Relaxed structures from a DFT study of the etch step (*O)2SiF2 + HCOOH(g) → (*O)SiF2(OCHO) + *OH (HCOOH breaking the Si-O back bond; once the site has reacted with 1 HF) on amorphous SiO2 with 4.1 OH per nm²

They can include metastable forms, forms that only their symmetry keeps from distorting, and reference structures, such as a clean host or a free molecule. Many lattices were held, and may come from another functional. Learned potentials proposed many of the starting structures, and made any amorphous part.

A slab (1 C, 2 F, 14 H, 61 O and 29 Si atoms), relaxed in r2SCAN+rVV10 with the first 34 atoms held:
107
Lattice="12.0481 0 0 -0.1842 12.0409 0 0 0 25" pbc="T T F"
H 6.495 8.504 6
H 1.397 2.37 6.221
H 5.891 4.253 6.189
H 11.44 11.547 6.235
O 0.269 11.591 6.618
O 0.771 2.226 6.933
O 8.161 3.645 7.092
H 10.633 4.226 7.212
Si 6.606 3.958 7.436
Si 6.571 8.685 7.449
Si 0.771 0.764 7.654
O 7.192 10.182 7.744
H 2.94 4.14 7.884
Si 9.444 3.98 8.027
O 5.941 2.668 8.148
O 7.549 7.546 8.092
O 5.076 8.57 8.086
O 2.237 0.405 8.21
O 6.488 5.182 8.481
O 9.145 0.083 8.704
O 11.695 0.874 8.784
O 9.067 5.368 8.81
O 3.884 10.753 8.875
O 9.703 2.679 8.951
Si 7.654 6.183 8.968
Si 7.948 10.878 9.001
Si 3.326 0.06 9.347
Si 10.2 1.178 9.301
Si 4.285 9.267 9.312
O 8.806 9.659 9.647
O 2.968 8.441 9.835
O 6.863 11.426 10.101
O 5.329 9.28 10.562
O 2.308 11.819 10.685
Si 2.946 4.266 9.349
O 2.957 5.865 9.488
Si 5.342 2.521 9.644
O 4.48 1.151 9.66
O 4.321 3.712 9.999
O 1.726 3.556 10.18
O 7.36 6.473 10.526
Si 2.861 7.019 10.586
O 6.584 2.663 10.668
O 10.263 1.03 10.905
Si 9.272 9.537 11.197
O 1.45 6.79 11.349
O 10.815 9.924 11.389
O 4.171 7.025 11.559
Si 1.303 3.232 11.727
Si 7.146 11.558 11.708
O 11.741 3.042 11.794
O 9.014 8.061 11.769
O 9.064 3.149 11.874
Si 4.991 8.395 11.912
Si 10.384 2.192 12.035
Si 7.539 2.57 11.972
Si 7.703 7.126 11.955
O 8.369 10.564 12.074
Si 2.067 0.26 12.162
O 7.754 0.986 12.173
O 2.059 1.886 12.258
O 0.371 11.783 12.338
O 6.44 8.003 12.497
O 1.708 4.516 12.655
Si 11.635 10.421 12.688
O 5.956 11.186 12.75
Si 1.215 6.063 12.785
O 4.02 9.219 12.9
O 8.043 6.039 13.077
O 0.576 9.212 13.083
O 6.799 3.267 13.228
O 11.728 6.099 13.327
O 2.808 11.58 13.281
O 10.393 1.497 13.49
O 2.02 7.036 13.826
H 7.374 3.739 13.883
O 10.635 10.866 13.895
Si 3.427 10.255 13.995
H 5.33 3.134 14.051
Si 1.257 8.402 14.325
H 8.004 9.893 14.311
Si 6.116 11.059 14.377
Si 10.693 0.313 14.554
O 4.47 3.084 14.551
Si 8.214 6.147 14.7
O 7.154 9.859 14.773
Si 11.292 6.489 14.862
O 2.347 9.448 14.914
O 4.65 10.719 14.949
O 6.841 0.395 15.043
O 9.71 6.732 14.973
O 8.053 4.616 15.211
H 7.051 8.021 15.245
O 0.035 0.6 15.331
O 0.045 7.872 15.272
O 7.113 7.068 15.417
O 9.444 0.229 15.575
H 0.243 1.505 15.573
C 4.628 3.537 15.778
H 7.268 4.393 15.764
O 11.77 5.242 15.789
Si 8.006 0.642 16.132
H 3.684 3.486 16.34
O 5.653 3.96 16.27
F 7.996 2.157 16.535
H 11.428 5.197 16.685
F 7.528 11.853 17.433

A slab (1 C, 2 F, 14 H, 61 O and 29 Si atoms), relaxed in r2SCAN+rVV10 with the first 34 atoms held:
107
Lattice="12.0481 0 0 -0.1842 12.0409 0 0 0 25" pbc="T T F"
H 6.495 8.504 6
H 1.397 2.37 6.221
H 5.891 4.253 6.189
H 11.44 11.547 6.235
O 0.269 11.591 6.618
O 0.771 2.226 6.933
O 8.161 3.645 7.092
H 10.633 4.226 7.212
Si 6.606 3.958 7.436
Si 6.571 8.685 7.449
Si 0.771 0.764 7.654
O 7.192 10.182 7.744
H 2.94 4.14 7.884
Si 9.444 3.98 8.027
O 5.941 2.668 8.148
O 7.549 7.546 8.092
O 5.076 8.57 8.086
O 2.237 0.405 8.21
O 6.488 5.182 8.481
O 9.145 0.083 8.704
O 11.695 0.874 8.784
O 9.067 5.368 8.81
O 3.884 10.753 8.875
O 9.703 2.679 8.951
Si 7.654 6.183 8.968
Si 7.948 10.878 9.001
Si 3.326 0.06 9.347
Si 10.2 1.178 9.301
Si 4.285 9.267 9.312
O 8.806 9.659 9.647
O 2.968 8.441 9.835
O 6.863 11.426 10.101
O 5.329 9.28 10.562
O 2.308 11.819 10.685
Si 2.947 4.266 9.349
O 2.96 5.865 9.487
Si 5.343 2.52 9.643
O 4.48 1.151 9.659
O 4.321 3.711 10.001
O 1.726 3.557 10.18
O 7.36 6.473 10.526
Si 2.862 7.018 10.586
O 6.588 2.66 10.664
O 10.263 1.029 10.905
Si 9.272 9.537 11.197
O 1.45 6.788 11.346
O 10.816 9.924 11.388
O 4.171 7.025 11.559
Si 1.303 3.231 11.727
Si 7.146 11.558 11.708
O 11.742 3.039 11.794
O 9.014 8.06 11.769
O 9.065 3.149 11.873
Si 4.992 8.395 11.913
Si 10.384 2.191 12.036
Si 7.54 2.57 11.969
Si 7.703 7.126 11.955
O 8.369 10.563 12.074
Si 2.068 0.26 12.162
O 7.755 0.986 12.174
O 2.062 1.887 12.257
O 0.37 11.785 12.335
O 6.441 8.004 12.496
O 1.708 4.515 12.655
Si 11.637 10.422 12.685
Si 1.213 6.062 12.782
O 5.957 11.189 12.751
O 4.022 9.22 12.901
O 8.042 6.038 13.076
O 0.579 9.214 13.08
O 6.794 3.267 13.222
O 11.724 6.099 13.32
O 2.806 11.577 13.281
O 10.391 1.495 13.491
O 2.017 7.036 13.823
H 7.364 3.748 13.876
O 10.637 10.864 13.893
Si 3.428 10.255 13.996
H 5.382 2.978 14.089
Si 1.257 8.402 14.323
H 7.995 9.883 14.295
Si 6.116 11.06 14.379
Si 10.697 0.31 14.553
O 4.556 2.814 14.622
Si 8.214 6.143 14.699
O 7.153 9.857 14.771
Si 11.293 6.487 14.857
O 2.348 9.445 14.915
O 6.849 0.392 15.048
O 9.711 6.727 14.972
O 4.65 10.723 14.951
O 8.049 4.609 15.203
O 0.043 0.597 15.324
O 0.043 7.872 15.269
H 7.057 8.017 15.256
O 7.114 7.062 15.419
O 9.454 0.225 15.58
H 0.245 1.499 15.581
C 4.695 3.312 15.834
H 7.27 4.383 15.761
O 11.778 5.238 15.776
Si 8.015 0.632 16.137
O 5.664 3.897 16.271
H 3.795 3.133 16.439
F 8.004 2.146 16.548
H 11.517 5.233 16.7
F 7.535 11.837 17.433

A slab (1 C, 2 F, 14 H, 61 O and 29 Si atoms), relaxed in r2SCAN+rVV10 with the first 34 atoms held:
107
Lattice="12.0481 0 0 -0.1842 12.0409 0 0 0 25" pbc="T T F"
H 6.495 8.504 6
H 1.397 2.37 6.221
H 5.891 4.253 6.189
H 11.44 11.547 6.235
O 0.269 11.591 6.618
O 0.771 2.226 6.933
O 8.161 3.645 7.092
H 10.633 4.226 7.212
Si 6.606 3.958 7.436
Si 6.571 8.685 7.449
Si 0.771 0.764 7.654
O 7.192 10.182 7.744
H 2.94 4.14 7.884
Si 9.444 3.98 8.027
O 5.941 2.668 8.148
O 7.549 7.546 8.092
O 5.076 8.57 8.086
O 2.237 0.405 8.21
O 6.488 5.182 8.481
O 9.145 0.083 8.704
O 11.695 0.874 8.784
O 9.067 5.368 8.81
O 3.884 10.753 8.875
O 9.703 2.679 8.951
Si 7.654 6.183 8.968
Si 7.948 10.878 9.001
Si 3.326 0.06 9.347
Si 10.2 1.178 9.301
Si 4.285 9.267 9.312
O 8.806 9.659 9.647
O 2.968 8.441 9.835
O 6.863 11.426 10.101
O 5.329 9.28 10.562
O 2.308 11.819 10.685
Si 2.949 4.264 9.35
O 2.966 5.864 9.487
Si 5.349 2.518 9.647
O 4.479 1.15 9.659
O 4.318 3.704 10.001
O 1.719 3.573 10.188
O 7.348 6.471 10.526
Si 2.871 7.018 10.582
O 6.597 2.659 10.658
O 10.267 1.033 10.906
Si 9.271 9.533 11.197
O 1.457 6.793 11.346
O 10.826 9.885 11.397
O 4.172 7.031 11.563
Si 1.286 3.238 11.727
Si 7.153 11.553 11.712
O 11.724 3.053 11.798
O 8.999 8.055 11.763
O 9.051 3.14 11.913
Si 4.988 8.406 11.914
Si 10.371 2.19 12.041
Si 7.51 2.57 11.997
Si 7.683 7.129 11.953
O 8.404 10.588 12.061
Si 2.064 0.264 12.157
O 7.746 0.984 12.17
O 2.04 1.889 12.254
O 0.377 11.76 12.337
O 6.43 8.01 12.508
O 1.689 4.518 12.671
Si 11.644 10.396 12.686
O 5.977 11.135 12.747
Si 1.232 6.076 12.782
O 4 9.227 12.891
O 8.006 6.043 13.089
O 0.584 9.188 13.101
O 6.718 3.28 13.198
O 11.753 6.146 13.347
O 2.808 11.6 13.287
O 10.423 1.482 13.494
O 2.062 7.032 13.823
H 7.253 3.665 13.908
O 10.666 10.853 13.913
Si 3.45 10.28 13.987
Si 1.312 8.401 14.327
Si 6.128 11.129 14.392
Si 10.768 0.317 14.546
Si 8.287 6.251 14.677
H 8.096 10.115 14.694
Si 11.261 6.596 14.847
O 9.716 7.021 14.837
O 6.797 0.523 14.925
O 2.368 9.473 14.919
O 7.159 9.945 14.85
O 4.658 10.735 14.95
H 7.01 8.012 15.235
O 0.108 0.767 15.259
O 8.354 4.739 15.297
O 0.142 7.861 15.327
O 7.131 7.068 15.434
O 9.562 0.209 15.63
H 6.278 1.042 15.569
H 9.214 4.469 15.643
O 11.325 5.33 15.874
H 0.478 0.215 15.952
H 0.105 4.862 16.005
O 6.119 2.267 16.828
Si 8.911 0.687 16.998
O 8.38 2.243 16.987
C 7.158 2.805 17.098
H 7.239 3.833 17.463
F 7.606 11.757 17.498
F 10.035 0.689 18.104

A slab (1 C, 2 F, 14 H, 61 O and 29 Si atoms), relaxed in r2SCAN+rVV10 with the first 34 atoms held:
107
Lattice="12.0481 0 0 -0.1842 12.0409 0 0 0 25" pbc="T T F"
H 6.495 8.504 6
H 1.397 2.37 6.221
H 5.891 4.253 6.189
H 11.44 11.547 6.235
O 0.269 11.591 6.618
O 0.771 2.226 6.933
O 8.161 3.645 7.092
H 10.633 4.226 7.212
Si 6.606 3.958 7.436
Si 6.571 8.685 7.449
Si 0.771 0.764 7.654
O 7.192 10.182 7.744
H 2.94 4.14 7.884
Si 9.444 3.98 8.027
O 5.941 2.668 8.148
O 7.549 7.546 8.092
O 5.076 8.57 8.086
O 2.237 0.405 8.21
O 6.488 5.182 8.481
O 9.145 0.083 8.704
O 11.695 0.874 8.784
O 9.067 5.368 8.81
O 3.884 10.753 8.875
O 9.703 2.679 8.951
Si 7.654 6.183 8.968
Si 7.948 10.878 9.001
Si 3.326 0.06 9.347
Si 10.2 1.178 9.301
Si 4.285 9.267 9.312
O 8.806 9.659 9.647
O 2.968 8.441 9.835
O 6.863 11.426 10.101
O 5.329 9.28 10.562
O 2.308 11.819 10.685
Si 2.951 4.264 9.35
O 2.966 5.864 9.487
Si 5.35 2.517 9.648
O 4.478 1.151 9.658
O 4.321 3.706 10.001
O 1.722 3.571 10.188
O 7.348 6.469 10.526
Si 2.872 7.018 10.582
O 6.598 2.655 10.657
O 10.27 1.032 10.906
Si 9.268 9.53 11.198
O 1.457 6.792 11.346
O 10.821 9.887 11.399
O 4.173 7.031 11.562
Si 1.288 3.237 11.728
Si 7.151 11.553 11.712
O 11.727 3.053 11.796
O 9 8.05 11.763
O 9.053 3.141 11.91
Si 4.989 8.405 11.914
Si 10.374 2.191 12.04
Si 7.514 2.568 11.996
Si 7.684 7.126 11.954
O 8.394 10.578 12.064
Si 2.064 0.263 12.158
O 7.755 0.983 12.169
O 2.041 1.888 12.255
O 0.376 11.758 12.336
O 6.432 8.011 12.506
O 1.691 4.517 12.671
Si 11.642 10.396 12.687
O 5.97 11.149 12.746
Si 1.232 6.075 12.782
O 4.004 9.226 12.894
O 8.003 6.042 13.092
O 0.58 9.187 13.102
O 6.72 3.28 13.195
O 11.753 6.145 13.346
O 2.808 11.597 13.286
O 10.426 1.484 13.494
O 2.062 7.032 13.822
H 7.252 3.659 13.909
O 10.663 10.857 13.913
Si 3.45 10.278 13.989
Si 1.311 8.4 14.327
Si 6.124 11.137 14.391
Si 10.774 0.321 14.547
H 8.081 10.079 14.586
Si 8.285 6.254 14.68
Si 11.258 6.596 14.846
O 9.715 7.026 14.832
O 7.158 9.95 14.839
O 6.79 0.531 14.924
O 2.366 9.473 14.919
O 4.657 10.738 14.953
O 0.121 0.766 15.249
H 7.011 8.018 15.24
O 8.354 4.745 15.306
O 0.143 7.857 15.328
O 7.13 7.074 15.436
O 9.576 0.222 15.639
H 6.293 1.039 15.591
H 9.218 4.478 15.648
H 0.486 0.219 15.949
O 11.316 5.328 15.871
H 0.096 4.862 16.012
O 6.163 2.262 16.871
Si 8.944 0.682 17.021
O 8.423 2.243 17.032
C 7.2 2.803 17.141
H 7.28 3.832 17.505
F 7.632 11.757 17.514
F 10.076 0.661 18.118

A slab (1 C, 2 F, 14 H, 61 O and 29 Si atoms), relaxed in r2SCAN+rVV10 with the first 34 atoms held:
107
Lattice="12.0481 0 0 -0.1842 12.0409 0 0 0 25" pbc="T T F"
H 6.495 8.504 6
H 1.397 2.37 6.221
H 5.891 4.253 6.189
H 11.44 11.547 6.235
O 0.269 11.591 6.618
O 0.771 2.226 6.933
O 8.161 3.645 7.092
H 10.633 4.226 7.212
Si 6.606 3.958 7.436
Si 6.571 8.685 7.449
Si 0.771 0.764 7.654
O 7.192 10.182 7.744
H 2.94 4.14 7.884
Si 9.444 3.98 8.027
O 5.941 2.668 8.148
O 7.549 7.546 8.092
O 5.076 8.57 8.086
O 2.237 0.405 8.21
O 6.488 5.182 8.481
O 9.145 0.083 8.704
O 11.695 0.874 8.784
O 9.067 5.368 8.81
O 3.884 10.753 8.875
O 9.703 2.679 8.951
Si 7.654 6.183 8.968
Si 7.948 10.878 9.001
Si 3.326 0.06 9.347
Si 10.2 1.178 9.301
Si 4.285 9.267 9.312
O 8.806 9.659 9.647
O 2.968 8.441 9.835
O 6.863 11.426 10.101
O 5.329 9.28 10.562
O 2.308 11.819 10.685
Si 2.934 4.271 9.347
O 2.974 5.869 9.484
Si 5.34 2.522 9.645
O 4.481 1.149 9.659
O 4.29 3.693 10.01
O 1.689 3.602 10.186
O 7.343 6.477 10.523
Si 2.865 7.021 10.582
O 6.567 2.701 10.678
O 10.263 1.036 10.904
Si 9.298 9.541 11.192
O 1.444 6.774 11.328
O 10.861 9.869 11.381
O 4.157 7.03 11.576
Si 1.254 3.238 11.716
Si 7.17 11.528 11.717
O 11.703 3.06 11.817
O 8.991 8.07 11.757
O 9.029 3.123 11.909
Si 4.986 8.41 11.915
Si 7.495 2.567 12.007
Si 7.691 7.131 11.953
O 8.473 10.64 12.03
Si 10.351 2.177 12.056
Si 2.066 0.271 12.157
O 7.67 0.98 12.182
O 2.048 1.911 12.242
O 0.377 11.782 12.324
O 6.417 7.985 12.513
O 1.701 4.522 12.681
Si 11.656 10.407 12.679
Si 1.197 6.1 12.779
O 6.042 11.021 12.767
O 3.998 9.235 12.884
O 8.025 6.024 13.062
O 0.63 9.218 13.075
O 6.856 3.281 13.298
O 11.735 6.172 13.341
O 2.825 11.621 13.277
O 10.391 1.458 13.493
H 5.902 3.31 13.452
H 3.26 4.061 13.532
O 2.062 7.045 13.803
O 10.68 10.854 13.894
O 4.138 3.952 13.958
Si 3.462 10.3 13.986
Si 1.32 8.433 14.321
Si 6.21 10.913 14.406
Si 10.752 0.291 14.566
Si 8.372 6.197 14.644
C 4.363 4.961 14.804
O 9.724 7.081 14.794
H 3.53 5.673 14.9
Si 11.264 6.63 14.867
O 2.398 9.475 14.916
O 7.217 9.786 14.916
O 4.683 10.742 14.932
O 6.985 0.273 14.969
H 7.062 8.831 15.041
H 8.107 4.012 15.099
O 0.138 0.594 15.261
O 8.703 4.75 15.287
O 0.155 7.898 15.308
O 5.41 5.058 15.392
O 7.215 7.058 15.401
H 6.418 6.535 15.604
O 9.579 0.281 15.674
O 11.494 5.411 15.903
H 0.171 1.183 16.017
H 10.711 4.851 16.009
Si 8.08 0.684 16.062
F 7.998 2.252 16.223
F 7.743 0.067 17.464

A slab (1 C, 2 F, 14 H, 61 O and 29 Si atoms), relaxed in r2SCAN+rVV10 with the first 34 atoms held:
107
Lattice="12.0481 0 0 -0.1842 12.0409 0 0 0 25" pbc="T T F"
H 6.495 8.504 6
H 1.397 2.37 6.221
H 5.891 4.253 6.189
H 11.44 11.547 6.235
O 0.269 11.591 6.618
O 0.771 2.226 6.933
O 8.161 3.645 7.092
H 10.633 4.226 7.212
Si 6.606 3.958 7.436
Si 6.571 8.685 7.449
Si 0.771 0.764 7.654
O 7.192 10.182 7.744
H 2.94 4.14 7.884
Si 9.444 3.98 8.027
O 5.941 2.668 8.148
O 7.549 7.546 8.092
O 5.076 8.57 8.086
O 2.237 0.405 8.21
O 6.488 5.182 8.481
O 9.145 0.083 8.704
O 11.695 0.874 8.784
O 9.067 5.368 8.81
O 3.884 10.753 8.875
O 9.703 2.679 8.951
Si 7.654 6.183 8.968
Si 7.948 10.878 9.001
Si 3.326 0.06 9.347
Si 10.2 1.178 9.301
Si 4.285 9.267 9.312
O 8.806 9.659 9.647
O 2.968 8.441 9.835
O 6.863 11.426 10.101
O 5.329 9.28 10.562
O 2.308 11.819 10.685
Si 2.957 4.268 9.35
O 2.975 5.865 9.494
Si 5.351 2.515 9.646
O 4.477 1.15 9.661
O 4.325 3.705 10.004
O 1.729 3.566 10.183
O 7.347 6.475 10.523
Si 2.86 7.02 10.589
O 6.6 2.639 10.653
O 10.266 1.041 10.906
Si 9.269 9.527 11.197
O 1.443 6.778 11.339
O 10.814 9.906 11.397
O 4.158 7.038 11.577
Si 1.286 3.247 11.721
Si 7.157 11.56 11.708
O 11.728 3.062 11.783
O 9.002 8.051 11.767
O 9.043 3.152 11.896
Si 4.987 8.406 11.917
Si 10.369 2.207 12.038
Si 7.512 2.569 11.995
Si 7.689 7.12 11.955
O 8.373 10.557 12.073
Si 2.052 0.261 12.151
O 7.77 0.982 12.176
O 2.047 1.894 12.264
O 0.365 11.774 12.329
O 6.431 8.002 12.504
O 1.711 4.52 12.666
Si 11.623 10.417 12.697
Si 1.218 6.081 12.791
O 5.974 11.178 12.756
O 4.019 9.26 12.887
O 8.024 6.024 13.068
O 0.573 9.22 13.103
O 6.693 3.231 13.203
O 2.807 11.632 13.3
O 11.749 6.118 13.361
O 10.426 1.514 13.492
O 2.05 7.062 13.802
H 7.209 3.646 13.923
O 10.618 10.88 13.892
Si 3.436 10.286 13.994
Si 1.28 8.412 14.333
H 7.99 9.822 14.329
Si 6.14 11.044 14.381
Si 10.735 0.332 14.556
H 2.783 1.982 14.625
Si 8.284 6.13 14.671
O 7.14 9.818 14.791
H 3.757 3.874 14.891
Si 11.301 6.512 14.908
O 9.726 6.835 14.918
O 2.363 9.474 14.909
O 4.657 10.757 14.946
O 6.894 0.369 15.044
O 8.23 4.558 15.086
O 2.217 2.537 15.185
O 0.096 0.567 15.302
C 2.758 3.756 15.34
O 0.104 7.869 15.307
H 7.061 7.902 15.349
H 0.444 1.451 15.462
O 7.139 6.942 15.455
O 9.504 0.288 15.606
O 2.181 4.626 15.932
O 11.552 5.299 15.932
H 8.361 4.249 15.986
Si 8.048 0.665 16.127
H 0.419 5 16.087
F 7.979 2.2 16.487
F 7.572 11.922 17.454

A slab (1 C, 2 F, 14 H, 61 O and 29 Si atoms), relaxed in r2SCAN+rVV10 with the first 34 atoms held:
107
Lattice="12.0481 0 0 -0.1842 12.0409 0 0 0 25" pbc="T T F"
H 6.495 8.504 6
H 1.397 2.37 6.221
H 5.891 4.253 6.189
H 11.44 11.547 6.235
O 0.269 11.591 6.618
O 0.771 2.226 6.933
O 8.161 3.645 7.092
H 10.633 4.226 7.212
Si 6.606 3.958 7.436
Si 6.571 8.685 7.449
Si 0.771 0.764 7.654
O 7.192 10.182 7.744
H 2.94 4.14 7.884
Si 9.444 3.98 8.027
O 5.941 2.668 8.148
O 7.549 7.546 8.092
O 5.076 8.57 8.086
O 2.237 0.405 8.21
O 6.488 5.182 8.481
O 9.145 0.083 8.704
O 11.695 0.874 8.784
O 9.067 5.368 8.81
O 3.884 10.753 8.875
O 9.703 2.679 8.951
Si 7.654 6.183 8.968
Si 7.948 10.878 9.001
Si 3.326 0.06 9.347
Si 10.2 1.178 9.301
Si 4.285 9.267 9.312
O 8.806 9.659 9.647
O 2.968 8.441 9.835
O 6.863 11.426 10.101
O 5.329 9.28 10.562
O 2.308 11.819 10.685
Si 2.949 4.267 9.349
O 2.963 5.865 9.493
Si 5.342 2.518 9.643
O 4.48 1.149 9.655
O 4.321 3.709 10.001
O 1.722 3.565 10.178
O 7.356 6.466 10.527
Si 2.862 7.02 10.588
O 6.594 2.651 10.653
O 10.261 1.037 10.906
Si 9.266 9.53 11.198
O 1.447 6.794 11.347
O 10.809 9.904 11.405
O 4.166 7.032 11.567
Si 1.284 3.241 11.719
Si 7.148 11.561 11.708
O 11.72 3.074 11.774
O 9.006 8.053 11.77
O 9.054 3.158 11.874
Si 4.992 8.399 11.916
Si 10.377 2.207 12.029
Si 7.533 2.57 11.967
Si 7.697 7.117 11.955
O 8.365 10.557 12.075
Si 2.048 0.26 12.154
O 7.763 0.986 12.174
O 2.012 1.885 12.252
O 0.35 11.781 12.315
O 6.438 7.994 12.502
O 1.696 4.519 12.658
Si 11.625 10.424 12.696
O 5.961 11.186 12.748
Si 1.212 6.071 12.784
O 4.035 9.231 12.909
O 8.045 6.028 13.076
O 0.569 9.222 13.112
O 6.747 3.256 13.197
O 11.731 6.124 13.342
O 2.757 11.558 13.283
O 10.405 1.516 13.485
H 5.337 2.507 13.745
O 4.544 1.917 13.838
O 2.028 7.039 13.824
H 7.261 3.702 13.912
O 10.628 10.89 13.9
Si 3.428 10.267 13.997
Si 1.276 8.408 14.334
H 7.94 9.833 14.252
Si 6.113 11.07 14.375
Si 10.714 0.34 14.554
Si 8.264 6.122 14.684
O 7.126 9.845 14.775
Si 11.324 6.5 14.896
O 2.37 9.442 14.927
O 4.639 10.767 14.948
O 6.883 0.389 15.04
C 3.917 2.196 14.978
O 9.741 6.732 14.969
H 3.033 1.547 15.093
O 8.141 4.551 15.099
O 0.079 0.602 15.304
O 0.091 7.87 15.311
H 7.078 7.944 15.333
O 7.154 6.985 15.457
O 9.491 0.313 15.612
H 0.186 1.414 15.804
O 4.256 3.029 15.78
O 11.717 5.289 15.902
H 7.993 4.257 16.002
Si 8.027 0.675 16.132
H 0.515 5.339 16.354
F 7.963 2.204 16.512
F 7.559 11.913 17.45

A slab (1 C, 2 F, 14 H, 61 O and 29 Si atoms), relaxed in r2SCAN+rVV10 with the first 34 atoms held:
107
Lattice="12.0481 0 0 -0.1842 12.0409 0 0 0 25" pbc="T T F"
H 6.495 8.504 6
H 1.397 2.37 6.221
H 5.891 4.253 6.189
H 11.44 11.547 6.235
O 0.269 11.591 6.618
O 0.771 2.226 6.933
O 8.161 3.645 7.092
H 10.633 4.226 7.212
Si 6.606 3.958 7.436
Si 6.571 8.685 7.449
Si 0.771 0.764 7.654
O 7.192 10.182 7.744
H 2.94 4.14 7.884
Si 9.444 3.98 8.027
O 5.941 2.668 8.148
O 7.549 7.546 8.092
O 5.076 8.57 8.086
O 2.237 0.405 8.21
O 6.488 5.182 8.481
O 9.145 0.083 8.704
O 11.695 0.874 8.784
O 9.067 5.368 8.81
O 3.884 10.753 8.875
O 9.703 2.679 8.951
Si 7.654 6.183 8.968
Si 7.948 10.878 9.001
Si 3.326 0.06 9.347
Si 10.2 1.178 9.301
Si 4.285 9.267 9.312
O 8.806 9.659 9.647
O 2.968 8.441 9.835
O 6.863 11.426 10.101
O 5.329 9.28 10.562
O 2.308 11.819 10.685
Si 2.949 4.267 9.349
O 2.964 5.866 9.488
Si 5.344 2.52 9.643
O 4.481 1.15 9.659
O 4.323 3.711 10.001
O 1.727 3.56 10.181
O 7.358 6.473 10.525
Si 2.863 7.019 10.587
O 6.589 2.659 10.664
O 10.264 1.031 10.905
Si 9.272 9.535 11.197
O 1.45 6.787 11.346
O 10.815 9.922 11.387
O 4.17 7.028 11.562
Si 1.304 3.234 11.727
Si 7.147 11.558 11.709
O 11.742 3.043 11.792
O 9.014 8.058 11.768
O 9.067 3.15 11.875
Si 4.991 8.398 11.915
Si 10.387 2.193 12.036
Si 7.542 2.568 11.968
Si 7.701 7.126 11.954
O 8.368 10.56 12.074
Si 2.067 0.262 12.161
O 7.761 0.985 12.172
O 2.06 1.888 12.257
O 0.369 11.786 12.332
O 6.441 8.006 12.496
O 1.709 4.517 12.658
Si 11.637 10.423 12.684
Si 1.214 6.064 12.784
O 5.958 11.194 12.753
O 4.025 9.224 12.905
O 8.037 6.037 13.074
O 0.58 9.216 13.081
O 6.794 3.263 13.221
O 11.726 6.103 13.322
O 2.803 11.579 13.281
O 10.399 1.498 13.491
O 2.018 7.039 13.824
H 7.362 3.744 13.876
O 10.635 10.867 13.889
Si 3.427 10.26 13.998
H 5.385 2.96 14.082
Si 1.257 8.404 14.324
H 7.992 9.885 14.298
Si 6.115 11.066 14.381
Si 10.703 0.312 14.552
O 4.563 2.781 14.618
Si 8.207 6.145 14.697
O 7.15 9.86 14.774
Si 11.286 6.491 14.857
O 2.347 9.448 14.915
O 9.703 6.729 14.968
O 4.648 10.732 14.952
O 6.855 0.396 15.05
O 8.044 4.612 15.206
O 0.053 0.589 15.321
O 0.04 7.874 15.266
H 7.052 8.021 15.257
O 7.107 7.065 15.416
O 9.462 0.232 15.582
H 0.266 1.488 15.582
C 4.701 3.276 15.831
H 7.261 4.384 15.758
O 11.757 5.245 15.787
Si 8.022 0.635 16.14
O 5.66 3.879 16.265
H 3.81 3.073 16.442
F 8.011 2.146 16.557
H 11.369 5.172 16.662
F 7.543 11.834 17.433

A slab (1 C, 2 F, 14 H, 61 O and 29 Si atoms), relaxed in r2SCAN+rVV10 with the first 34 atoms held:
107
Lattice="12.0481 0 0 -0.1842 12.0409 0 0 0 25" pbc="T T F"
H 6.495 8.504 6
H 1.397 2.37 6.221
H 5.891 4.253 6.189
H 11.44 11.547 6.235
O 0.269 11.591 6.618
O 0.771 2.226 6.933
O 8.161 3.645 7.092
H 10.633 4.226 7.212
Si 6.606 3.958 7.436
Si 6.571 8.685 7.449
Si 0.771 0.764 7.654
O 7.192 10.182 7.744
H 2.94 4.14 7.884
Si 9.444 3.98 8.027
O 5.941 2.668 8.148
O 7.549 7.546 8.092
O 5.076 8.57 8.086
O 2.237 0.405 8.21
O 6.488 5.182 8.481
O 9.145 0.083 8.704
O 11.695 0.874 8.784
O 9.067 5.368 8.81
O 3.884 10.753 8.875
O 9.703 2.679 8.951
Si 7.654 6.183 8.968
Si 7.948 10.878 9.001
Si 3.326 0.06 9.347
Si 10.2 1.178 9.301
Si 4.285 9.267 9.312
O 8.806 9.659 9.647
O 2.968 8.441 9.835
O 6.863 11.426 10.101
O 5.329 9.28 10.562
O 2.308 11.819 10.685
Si 2.944 4.27 9.352
O 2.971 5.867 9.496
Si 5.345 2.52 9.647
O 4.484 1.149 9.66
O 4.315 3.704 10.002
O 1.714 3.574 10.184
O 7.357 6.463 10.531
Si 2.866 7.022 10.594
O 6.589 2.677 10.673
O 10.263 1.042 10.906
Si 9.275 9.531 11.194
O 1.452 6.789 11.351
O 10.826 9.904 11.368
O 4.172 7.038 11.572
Si 1.292 3.246 11.731
Si 7.148 11.534 11.71
O 11.729 3.051 11.813
O 9.021 8.048 11.758
O 9.051 3.151 11.913
Si 4.99 8.413 11.922
Si 10.376 2.19 12.049
Si 7.532 2.547 11.984
Si 7.698 7.137 11.95
O 7.771 0.967 12.147
O 8.38 10.556 12.064
Si 2.062 0.274 12.154
O 2.056 1.9 12.251
O 0.362 11.797 12.309
O 6.443 8.019 12.499
O 1.702 4.523 12.666
Si 11.656 10.414 12.651
O 5.952 11.19 12.748
Si 1.215 6.075 12.793
O 4.019 9.241 12.903
O 0.627 9.23 13.041
O 8.025 6.058 13.1
O 6.75 3.094 13.294
O 11.729 6.116 13.34
O 2.801 11.603 13.276
O 10.392 1.476 13.498
O 2.026 7.051 13.827
H 7.182 3.738 13.883
O 10.666 10.85 13.872
Si 3.439 10.288 13.996
Si 1.279 8.432 14.307
H 6.551 1.486 14.367
Si 6.085 11.269 14.398
Si 10.787 0.295 14.53
Si 8.213 6.282 14.702
O 6.668 0.699 14.925
Si 11.354 6.512 14.899
O 2.359 9.474 14.912
O 7.186 10.191 14.949
O 4.645 10.776 14.945
O 9.753 6.653 15.004
H 8.096 10.513 14.963
O 0.044 7.939 15.245
H 7.192 8.287 15.187
O 0.158 0.565 15.253
O 7.837 4.805 15.331
O 7.207 7.332 15.377
O 9.56 0.179 15.613
H 0.237 1.391 15.742
O 11.936 5.442 15.949
H 11.617 4.524 15.975
H 7.135 4.82 15.989
O 10.808 2.941 16.329
C 9.762 3.197 16.889
Si 9.162 0.658 17.076
O 8.847 2.291 17.202
H 9.473 4.208 17.191
F 7.681 11.992 17.576
F 10.314 0.363 18.102
